Relaxed structures from a DFT study of the etch step (*Si)(*SiH)SiF2 + HCl(g) → (*SiH)SiClF2 + *SiH (HCl breaking the Si-Si back bond; once the site has reacted with 1 HF) on Si(110), with one H on each top Si atom

They can include metastable forms, forms that only their symmetry keeps from distorting, and reference structures, such as a clean host or a free molecule. Many lattices were held, and may come from another functional. Learned potentials proposed many of the starting structures, and made any amorphous part.

A slab (1 Cl, 2 F, 25 H and 60 Si atoms), relaxed in r2SCAN+rVV10 with the first 24 atoms held:
88
Lattice="11.531 0 0 0 10.8715 0 0 0 25" pbc="T T F"
H 0 0.874 6
H 3.844 0.874 6
H 7.687 0.874 6
H 1.922 3.203 6
H 5.766 3.203 6
H 9.609 3.203 6
H 0 6.309 6
H 3.844 6.309 6
H 7.687 6.309 6
H 1.922 8.639 6
H 5.766 8.639 6
H 9.609 8.639 6
Si 0 0 7.214
Si 3.844 0 7.214
Si 7.687 0 7.214
Si 1.922 4.077 7.214
Si 5.766 4.077 7.214
Si 9.609 4.077 7.214
Si 0 5.436 7.214
Si 3.844 5.436 7.214
Si 7.687 5.436 7.214
Si 1.922 9.513 7.214
Si 5.766 9.513 7.214
Si 9.609 9.513 7.214
Si 3.851 1.366 9.123
Si 7.685 1.361 9.133
Si 11.516 1.374 9.114
Si 1.922 2.709 9.119
Si 9.599 2.725 9.126
Si 0.003 6.79 9.123
Si 3.851 6.793 9.121
Si 7.685 6.785 9.136
Si 9.611 8.143 9.12
Si 1.924 8.153 9.123
Si 5.771 8.153 9.125
Si 5.765 2.73 9.154
Si 3.857 0.013 11.039
Si 11.508 0.029 11.029
Si 1.927 4.061 11.035
Si 0.005 5.412 11.026
Si 3.838 5.429 11.034
Si 5.78 9.525 11.033
Si 9.613 9.499 11.032
Si 1.902 9.577 10.992
Si 7.708 10.868 11.048
Si 5.768 4.062 11.119
Si 9.607 4.061 11.06
Si 7.685 5.417 11.057
Si 3.755 6.932 12.83
Si 0.009 6.794 12.912
Si 9.602 8.103 12.924
Si 1.851 8.25 12.893
Si 5.75 8.158 12.936
Si 3.858 1.338 12.985
Si 7.73 1.292 13.012
Si 0.007 1.36 12.972
Si 1.942 2.708 12.96
Si 5.808 2.652 13.043
Si 9.617 2.717 12.997
Si 7.654 6.768 12.972
H 5 4.957 14.354
Si 3.705 5.629 14.724
Si 1.948 4.108 14.842
Si 0.05 5.467 14.838
Si 9.661 9.42 14.84
Si 9.679 4.125 14.888
Si 7.749 5.461 14.932
Si 1.918 9.525 14.861
Si 5.766 9.47 14.87
Si 7.738 10.725 14.895
Si 3.859 10.834 14.885
Si 11.522 10.847 14.87
Si 6.194 3.708 15.139
F 7.127 2.648 15.932
H 0.065 6.342 16.048
H 3.951 6.365 15.992
H 9.709 8.538 16.044
H 1.907 8.59 16.026
H 3.862 0.84 16.092
H 11.479 0.838 16.089
H 2.017 3.304 16.096
H 9.74 3.284 16.117
H 7.764 6.361 16.124
H 5.735 8.566 16.059
H 7.816 0.558 16.196
F 5.019 3.705 16.272
H 4.136 2.858 17.819
Cl 3.431 2.347 18.764

A slab (1 Cl, 2 F, 25 H and 60 Si atoms), relaxed in r2SCAN+rVV10 with the first 24 atoms held:
88
Lattice="11.531 0 0 0 10.8715 0 0 0 25" pbc="T T F"
H 0 0.874 6
H 3.844 0.874 6
H 7.687 0.874 6
H 1.922 3.203 6
H 5.766 3.203 6
H 9.609 3.203 6
H 0 6.309 6
H 3.844 6.309 6
H 7.687 6.309 6
H 1.922 8.639 6
H 5.766 8.639 6
H 9.609 8.639 6
Si 0 0 7.214
Si 3.844 0 7.214
Si 7.687 0 7.214
Si 1.922 4.077 7.214
Si 5.766 4.077 7.214
Si 9.609 4.077 7.214
Si 0 5.436 7.214
Si 3.844 5.436 7.214
Si 7.687 5.436 7.214
Si 1.922 9.513 7.214
Si 5.766 9.513 7.214
Si 9.609 9.513 7.214
Si 3.845 1.359 9.126
Si 7.689 1.358 9.126
Si 11.524 1.365 9.123
Si 1.921 2.716 9.126
Si 5.766 2.716 9.12
Si 9.605 2.723 9.126
Si 0.003 6.794 9.126
Si 3.847 6.798 9.123
Si 7.69 6.792 9.142
Si 9.613 8.15 9.128
Si 1.922 8.153 9.124
Si 5.77 8.15 9.125
Si 11.526 0.008 11.038
Si 1.927 4.084 11.037
Si 5.763 4.078 11.031
Si 9.609 4.084 11.044
Si 0.002 5.439 11.047
Si 3.844 5.442 11.04
Si 1.912 9.528 11.027
Si 5.776 9.507 11.041
Si 3.851 10.862 11.038
Si 7.701 10.856 11.033
Si 7.682 5.432 11.073
Si 9.617 9.495 11.054
Si 7.711 1.334 12.947
Si 0.022 1.382 12.945
Si 1.958 2.721 12.946
Si 5.793 2.673 12.904
Si 9.615 2.712 12.946
Si 3.81 6.842 12.928
Si 1.89 8.185 12.944
Si 3.859 1.344 12.955
Si 7.643 6.784 13.011
Si 11.526 6.784 12.975
Si 9.594 8.138 12.986
Si 5.746 8.172 12.976
H 5.837 3.529 14.121
Si 0.011 0.028 14.851
Si 9.678 4.041 14.87
Si 1.991 4.066 14.862
Si 0.061 5.38 14.865
Si 3.697 5.653 14.927
Si 1.915 9.542 14.862
Si 5.77 9.531 14.889
Si 9.633 9.548 14.87
Si 3.846 10.867 14.877
Si 7.699 10.864 14.872
Si 8.025 5.686 15.078
H 5.032 5.071 15.18
H 8.76 6.754 15.827
H 3.393 6.61 16.025
H 0.009 0.898 16.066
H 3.831 0.882 16.079
H 7.709 0.879 16.072
H 2.003 3.209 16.084
H 9.659 3.166 16.08
H 0.038 6.236 16.088
H 5.774 8.64 16.089
H 1.886 8.674 16.076
H 9.686 8.737 16.12
Si 6.819 5.038 16.968
Cl 5.945 3.195 17.057
F 5.773 6.1 17.51
F 7.971 5 18.064

A slab (1 Cl, 2 F, 25 H and 60 Si atoms), relaxed in r2SCAN+rVV10 with the first 24 atoms held:
88
Lattice="11.531 0 0 0 10.8715 0 0 0 25" pbc="T T F"
H 0 0.874 6
H 3.844 0.874 6
H 7.687 0.874 6
H 1.922 3.203 6
H 5.766 3.203 6
H 9.609 3.203 6
H 0 6.309 6
H 3.844 6.309 6
H 7.687 6.309 6
H 1.922 8.639 6
H 5.766 8.639 6
H 9.609 8.639 6
Si 0 0 7.214
Si 3.844 0 7.214
Si 7.687 0 7.214
Si 1.922 4.077 7.214
Si 5.766 4.077 7.214
Si 9.609 4.077 7.214
Si 0 5.436 7.214
Si 3.844 5.436 7.214
Si 7.687 5.436 7.214
Si 1.922 9.513 7.214
Si 5.766 9.513 7.214
Si 9.609 9.513 7.214
Si 3.852 1.365 9.123
Si 7.684 1.363 9.131
Si 11.515 1.375 9.114
Si 1.923 2.709 9.12
Si 9.598 2.726 9.126
Si 0.003 6.79 9.121
Si 3.852 6.792 9.122
Si 7.685 6.785 9.137
Si 9.611 8.142 9.118
Si 1.924 8.152 9.122
Si 5.771 8.154 9.128
Si 5.764 2.73 9.155
Si 3.856 0.011 11.039
Si 11.507 0.028 11.028
Si 1.929 4.062 11.037
Si 0.008 5.41 11.023
Si 3.839 5.433 11.039
Si 5.78 9.524 11.038
Si 9.612 9.497 11.031
Si 1.901 9.575 10.991
Si 7.707 10.867 11.044
Si 5.767 4.061 11.119
Si 9.607 4.063 11.059
Si 7.682 5.418 11.06
Si 3.757 6.938 12.836
Si 0.011 6.789 12.909
Si 9.602 8.094 12.918
Si 1.849 8.25 12.894
Si 3.857 1.335 12.985
Si 7.734 1.291 13.005
Si 0.009 1.358 12.972
Si 5.809 2.648 13.041
Si 1.943 2.709 12.963
Si 9.619 2.717 12.993
Si 7.649 6.767 12.979
Si 5.751 8.17 12.951
H 4.995 4.95 14.327
Si 3.709 5.628 14.725
Si 1.95 4.108 14.847
Si 0.048 5.464 14.836
Si 9.663 9.41 14.83
Si 9.676 4.122 14.886
Si 7.742 5.452 14.937
Si 1.919 9.523 14.862
Si 5.767 9.488 14.891
Si 7.753 10.726 14.885
Si 3.852 10.843 14.892
Si 11.52 10.84 14.868
Si 6.168 3.713 15.136
F 7.101 2.646 15.952
H 0.06 6.346 16.041
H 3.977 6.354 15.993
H 9.704 8.533 16.039
H 1.908 8.586 16.026
H 11.463 0.829 16.087
H 3.833 0.865 16.087
H 2.019 3.307 16.102
H 9.738 3.274 16.11
H 7.749 6.343 16.136
H 5.74 8.581 16.077
H 7.892 0.572 16.172
F 4.993 3.698 16.252
H 6.307 1.697 17.542
Cl 5.875 0.915 18.467

A slab (1 Cl, 2 F, 25 H and 60 Si atoms), relaxed in r2SCAN+rVV10 with the first 24 atoms held:
88
Lattice="11.531 0 0 0 10.8715 0 0 0 25" pbc="T T F"
H 0 0.874 6
H 3.844 0.874 6
H 7.687 0.874 6
H 1.922 3.203 6
H 5.766 3.203 6
H 9.609 3.203 6
H 0 6.309 6
H 3.844 6.309 6
H 7.687 6.309 6
H 1.922 8.639 6
H 5.766 8.639 6
H 9.609 8.639 6
Si 0 0 7.214
Si 3.844 0 7.214
Si 7.687 0 7.214
Si 1.922 4.077 7.214
Si 5.766 4.077 7.214
Si 9.609 4.077 7.214
Si 0 5.436 7.214
Si 3.844 5.436 7.214
Si 7.687 5.436 7.214
Si 1.922 9.513 7.214
Si 5.766 9.513 7.214
Si 9.609 9.513 7.214
Si 3.853 1.364 9.124
Si 7.685 1.362 9.134
Si 11.514 1.374 9.114
Si 1.923 2.707 9.117
Si 9.598 2.726 9.125
Si 0.003 6.791 9.121
Si 3.852 6.792 9.121
Si 7.685 6.785 9.137
Si 9.61 8.143 9.12
Si 1.924 8.152 9.122
Si 5.772 8.154 9.126
Si 5.765 2.731 9.156
Si 3.858 0.01 11.041
Si 11.506 0.028 11.028
Si 1.928 4.062 11.029
Si 0.006 5.411 11.022
Si 3.839 5.431 11.036
Si 5.783 9.525 11.034
Si 9.611 9.496 11.034
Si 1.901 9.577 10.991
Si 7.709 -0.001 11.052
Si 5.768 4.063 11.12
Si 9.607 4.062 11.058
Si 7.685 5.418 11.06
Si 3.754 6.938 12.831
Si 1.945 2.704 12.949
Si 0.011 6.787 12.91
Si 9.603 8.095 12.924
Si 5.753 8.158 12.937
Si 1.848 8.251 12.893
Si 3.863 1.34 12.983
Si 7.731 1.296 13.016
Si 0.005 1.362 12.969
Si 5.809 2.659 13.048
Si 9.618 2.723 12.997
Si 7.654 6.761 12.983
H 5.023 4.988 14.36
Si 3.719 5.639 14.725
Si 1.962 4.118 14.817
Si 0.053 5.468 14.845
Si 9.661 9.416 14.837
Si 9.684 4.122 14.895
Si 7.749 5.452 14.946
Si 1.918 9.525 14.862
Si 5.768 9.473 14.871
Si 7.743 10.726 14.897
Si 3.858 10.835 14.884
Si 11.52 10.846 14.866
Si 6.194 3.696 15.155
F 7.137 2.632 15.928
H 0.086 6.36 16.04
H 3.935 6.375 15.997
H 9.713 8.539 16.045
H 1.905 8.591 16.027
H 3.864 0.844 16.091
H 11.467 0.839 16.084
H 2.055 3.294 16.064
H 9.747 3.264 16.111
H 7.758 6.353 16.137
H 5.732 8.57 16.061
H 7.834 0.547 16.203
F 5.01 3.694 16.258
H 1.001 3.701 17.646
Cl 0.228 4.138 18.574

A slab (1 Cl, 2 F, 25 H and 60 Si atoms), relaxed in r2SCAN+rVV10 with the first 24 atoms held:
88
Lattice="11.531 0 0 0 10.8715 0 0 0 25" pbc="T T F"
H 0 0.874 6
H 3.844 0.874 6
H 7.687 0.874 6
H 1.922 3.203 6
H 5.766 3.203 6
H 9.609 3.203 6
H 0 6.309 6
H 3.844 6.309 6
H 7.687 6.309 6
H 1.922 8.639 6
H 5.766 8.639 6
H 9.609 8.639 6
Si 0 0 7.214
Si 3.844 0 7.214
Si 7.687 0 7.214
Si 1.922 4.077 7.214
Si 5.766 4.077 7.214
Si 9.609 4.077 7.214
Si 0 5.436 7.214
Si 3.844 5.436 7.214
Si 7.687 5.436 7.214
Si 1.922 9.513 7.214
Si 5.766 9.513 7.214
Si 9.609 9.513 7.214
Si 3.852 1.366 9.122
Si 7.685 1.362 9.133
Si 11.515 1.374 9.114
Si 1.922 2.709 9.119
Si 9.599 2.726 9.126
Si 0.003 6.79 9.122
Si 3.851 6.792 9.121
Si 7.686 6.785 9.136
Si 9.611 8.143 9.119
Si 1.924 8.152 9.123
Si 5.771 8.154 9.126
Si 5.765 2.731 9.155
Si 3.856 0.013 11.038
Si 11.508 0.029 11.029
Si 1.927 4.061 11.035
Si 0.006 5.412 11.024
Si 3.838 5.43 11.036
Si 5.781 9.526 11.033
Si 9.612 9.499 11.032
Si 1.902 9.577 10.992
Si 7.708 10.869 11.048
Si 5.768 4.063 11.119
Si 9.608 4.061 11.06
Si 7.686 5.417 11.058
Si 3.754 6.934 12.831
Si 0.01 6.794 12.91
Si 9.602 8.102 12.923
Si 5.751 8.157 12.934
Si 1.851 8.252 12.895
Si 3.858 1.339 12.983
Si 7.732 1.29 13.014
Si 0.008 1.36 12.973
Si 1.943 2.71 12.962
Si 5.81 2.65 13.042
Si 9.618 2.718 12.998
Si 7.654 6.767 12.975
H 4.997 4.951 14.345
Si 3.708 5.629 14.723
Si 1.949 4.11 14.844
Si 0.051 5.468 14.835
Si 9.661 9.419 14.838
Si 9.681 4.127 14.888
Si 7.748 5.459 14.936
Si 1.919 9.526 14.863
Si 5.766 9.47 14.868
Si 7.74 10.724 14.896
Si 3.86 10.834 14.881
Si 11.522 10.846 14.871
Si 6.197 3.703 15.138
F 7.129 2.646 15.937
H 0.066 6.349 16.042
H 3.962 6.363 15.99
H 9.708 8.537 16.043
H 1.913 8.597 16.034
H 3.866 0.842 16.087
H 11.474 0.836 16.09
H 2.018 3.307 16.099
H 9.745 3.282 16.114
H 7.753 6.353 16.133
H 5.732 8.566 16.056
H 7.821 0.554 16.198
F 5.016 3.699 16.265
H 4.215 2.768 17.805
Cl 3.528 2.213 18.739

A slab (1 Cl, 2 F, 25 H and 60 Si atoms), relaxed in r2SCAN+rVV10 with the first 24 atoms held:
88
Lattice="11.531 0 0 0 10.8715 0 0 0 25" pbc="T T F"
H 0 0.874 6
H 3.844 0.874 6
H 7.687 0.874 6
H 1.922 3.203 6
H 5.766 3.203 6
H 9.609 3.203 6
H 0 6.309 6
H 3.844 6.309 6
H 7.687 6.309 6
H 1.922 8.639 6
H 5.766 8.639 6
H 9.609 8.639 6
Si 0 0 7.214
Si 3.844 0 7.214
Si 7.687 0 7.214
Si 1.922 4.077 7.214
Si 5.766 4.077 7.214
Si 9.609 4.077 7.214
Si 0 5.436 7.214
Si 3.844 5.436 7.214
Si 7.687 5.436 7.214
Si 1.922 9.513 7.214
Si 5.766 9.513 7.214
Si 9.609 9.513 7.214
Si 3.845 1.359 9.126
Si 7.688 1.358 9.125
Si 11.524 1.365 9.122
Si 1.921 2.717 9.126
Si 5.765 2.717 9.124
Si 9.604 2.723 9.124
Si 0.002 6.794 9.125
Si 3.846 6.797 9.124
Si 7.688 6.791 9.143
Si 5.769 8.149 9.124
Si 9.612 8.148 9.127
Si 1.922 8.152 9.123
Si 11.526 0.008 11.036
Si 1.925 4.085 11.038
Si 5.762 4.078 11.04
Si 9.609 4.085 11.039
Si 0.001 5.441 11.048
Si 3.843 5.442 11.042
Si 1.912 9.527 11.026
Si 5.775 9.505 11.04
Si 3.85 10.861 11.036
Si 7.7 10.853 11.028
Si 7.682 5.432 11.076
Si 9.616 9.495 11.052
Si 7.711 1.332 12.939
Si 0.02 1.382 12.943
Si 1.957 2.719 12.944
Si 5.792 2.667 12.911
Si 9.613 2.713 12.937
Si 3.81 6.841 12.93
Si 1.891 8.187 12.945
Si 3.858 1.339 12.955
Si 7.645 6.782 13.016
Si 11.524 6.79 12.975
Si 9.591 8.143 12.989
Si 5.747 8.169 12.976
H 5.84 3.5 14.144
Si 0.008 0.032 14.85
Si 7.691 0.003 14.873
Si 9.683 4.04 14.859
Si 1.986 4.065 14.858
Si 0.06 5.381 14.859
Si 3.695 5.645 14.925
Si 1.912 9.544 14.864
Si 5.769 9.531 14.887
Si 9.626 9.558 14.874
Si 3.845 10.868 14.88
Si 8.038 5.692 15.089
H 5.025 5.047 15.165
H 8.773 6.759 15.836
H 3.401 6.601 16.026
H 0.004 0.903 16.064
H 3.841 0.889 16.078
H 7.681 0.903 16.065
H 1.994 3.209 16.081
H 9.68 3.15 16.056
H 0.034 6.232 16.087
H 5.779 8.642 16.088
H 1.879 8.674 16.076
H 9.678 8.745 16.123
F 6.107 3.54 16.793
Si 6.802 4.962 16.925
F 5.711 5.96 17.501
Cl 8.201 4.768 18.402

A slab (1 Cl, 2 F, 25 H and 60 Si atoms), relaxed in r2SCAN+rVV10 with the first 24 atoms held:
88
Lattice="11.531 0 0 0 10.8715 0 0 0 25" pbc="T T F"
H 0 0.874 6
H 3.844 0.874 6
H 7.687 0.874 6
H 1.922 3.203 6
H 5.766 3.203 6
H 9.609 3.203 6
H 0 6.309 6
H 3.844 6.309 6
H 7.687 6.309 6
H 1.922 8.639 6
H 5.766 8.639 6
H 9.609 8.639 6
Si 0 0 7.214
Si 3.844 0 7.214
Si 7.687 0 7.214
Si 1.922 4.077 7.214
Si 5.766 4.077 7.214
Si 9.609 4.077 7.214
Si 0 5.436 7.214
Si 3.844 5.436 7.214
Si 7.687 5.436 7.214
Si 1.922 9.513 7.214
Si 5.766 9.513 7.214
Si 9.609 9.513 7.214
Si 3.845 1.359 9.126
Si 7.688 1.358 9.125
Si 11.522 1.365 9.122
Si 1.92 2.716 9.126
Si 5.766 2.717 9.122
Si 9.604 2.723 9.124
Si 0.002 6.795 9.124
Si 3.846 6.797 9.122
Si 7.689 6.79 9.145
Si 5.77 8.149 9.124
Si 9.611 8.149 9.129
Si 1.922 8.152 9.122
Si 11.524 0.005 11.037
Si 1.925 4.085 11.037
Si 5.762 4.078 11.036
Si 9.61 4.086 11.038
Si 0.001 5.442 11.046
Si 3.843 5.442 11.039
Si 1.912 9.529 11.024
Si 5.776 9.505 11.041
Si 3.851 10.861 11.036
Si 7.698 10.857 11.033
Si 7.682 5.432 11.08
Si 9.613 9.494 11.056
Si 7.709 1.34 12.944
Si 0.021 1.379 12.942
Si 1.957 2.719 12.944
Si 5.787 2.675 12.911
Si 9.618 2.712 12.934
Si 3.81 6.843 12.924
Si 1.892 8.19 12.942
Si 3.858 1.341 12.953
Si 7.643 6.776 13.027
Si 11.527 6.792 12.972
Si 9.59 8.139 12.993
Si 5.748 8.169 12.978
H 5.819 3.525 14.133
Si 0.006 0.03 14.851
Si 3.844 0 14.88
Si 7.691 0.006 14.873
Si 9.696 4.039 14.852
Si 1.993 4.065 14.858
Si 0.068 5.385 14.855
Si 3.682 5.666 14.928
Si 1.912 9.546 14.862
Si 5.768 9.536 14.885
Si 9.624 9.556 14.875
Si 8.024 5.661 15.093
H 5.023 5.12 15.225
H 8.729 6.718 15.885
H 9.705 3.148 16.048
H 3.332 6.637 15.999
H 0.004 0.902 16.065
H 3.84 0.893 16.077
H 7.684 0.9 16.069
H 1.998 3.213 16.083
H 0.04 6.235 16.083
H 5.778 8.649 16.088
H 1.877 8.679 16.076
H 9.671 8.74 16.122
F 6.032 3.466 16.721
Si 6.848 4.815 16.923
F 8.036 4.411 17.901
Cl 5.701 6.111 17.996

A slab (1 Cl, 2 F, 25 H and 60 Si atoms), relaxed in r2SCAN+rVV10 with the first 24 atoms held:
88
Lattice="11.531 0 0 0 10.8715 0 0 0 25" pbc="T T F"
H 0 0.874 6
H 3.844 0.874 6
H 7.687 0.874 6
H 1.922 3.203 6
H 5.766 3.203 6
H 9.609 3.203 6
H 0 6.31 6
H 3.844 6.31 6
H 7.687 6.31 6
H 1.922 8.639 6
H 5.766 8.639 6
H 9.609 8.639 6
Si 0 0 7.214
Si 3.844 0 7.214
Si 7.687 0 7.214
Si 1.922 4.077 7.214
Si 5.766 4.077 7.214
Si 9.609 4.077 7.214
Si 0 5.436 7.214
Si 3.844 5.436 7.214
Si 7.687 5.436 7.214
Si 1.922 9.513 7.214
Si 5.766 9.513 7.214
Si 9.609 9.513 7.214
Si 3.844 1.359 9.126
Si 7.688 1.358 9.125
Si 11.524 1.366 9.122
Si 1.921 2.717 9.126
Si 5.765 2.716 9.122
Si 9.604 2.723 9.126
Si 0.002 6.793 9.126
Si 3.845 6.797 9.124
Si 7.688 6.791 9.142
Si 5.769 8.149 9.125
Si 9.612 8.149 9.128
Si 1.921 8.153 9.124
Si 11.526 0.009 11.038
Si 1.926 4.084 11.038
Si 5.761 4.076 11.036
Si 9.609 4.083 11.044
Si 0.001 5.438 11.047
Si 3.843 5.442 11.042
Si 1.911 9.527 11.028
Si 5.774 9.507 11.04
Si 3.849 10.861 11.038
Si 7.7 10.855 11.032
Si 7.68 5.43 11.074
Si 9.617 9.496 11.052
Si 7.709 1.333 12.945
Si 0.02 1.382 12.945
Si 1.957 2.72 12.947
Si 5.79 2.67 12.909
Si 9.612 2.711 12.946
Si 3.81 6.84 12.93
Si 1.889 8.184 12.945
Si 3.857 1.341 12.957
Si 7.642 6.785 13.008
Si 11.524 6.784 12.975
Si 9.593 8.138 12.984
Si 5.744 8.171 12.974
H 5.834 3.519 14.132
Si 0.008 0.028 14.85
Si 9.676 4.041 14.869
Si 1.99 4.065 14.862
Si 0.059 5.378 14.863
Si 3.696 5.651 14.93
Si 1.911 9.54 14.864
Si 5.769 9.53 14.888
Si 9.63 9.549 14.868
Si 3.844 10.865 14.88
Si 7.696 10.864 14.871
Si 8.036 5.697 15.076
H 5.029 5.066 15.186
H 8.789 6.766 15.806
H 3.389 6.609 16.026
H 0.001 0.897 16.065
H 3.832 0.882 16.081
H 7.704 0.878 16.071
H 2 3.207 16.084
H 9.658 3.167 16.08
H 0.036 6.233 16.088
H 5.777 8.639 16.088
H 1.877 8.672 16.078
H 9.682 8.74 16.12
Si 6.836 5.078 16.978
Cl 5.987 3.225 17.088
F 5.775 6.136 17.5
F 7.985 5.071 18.078
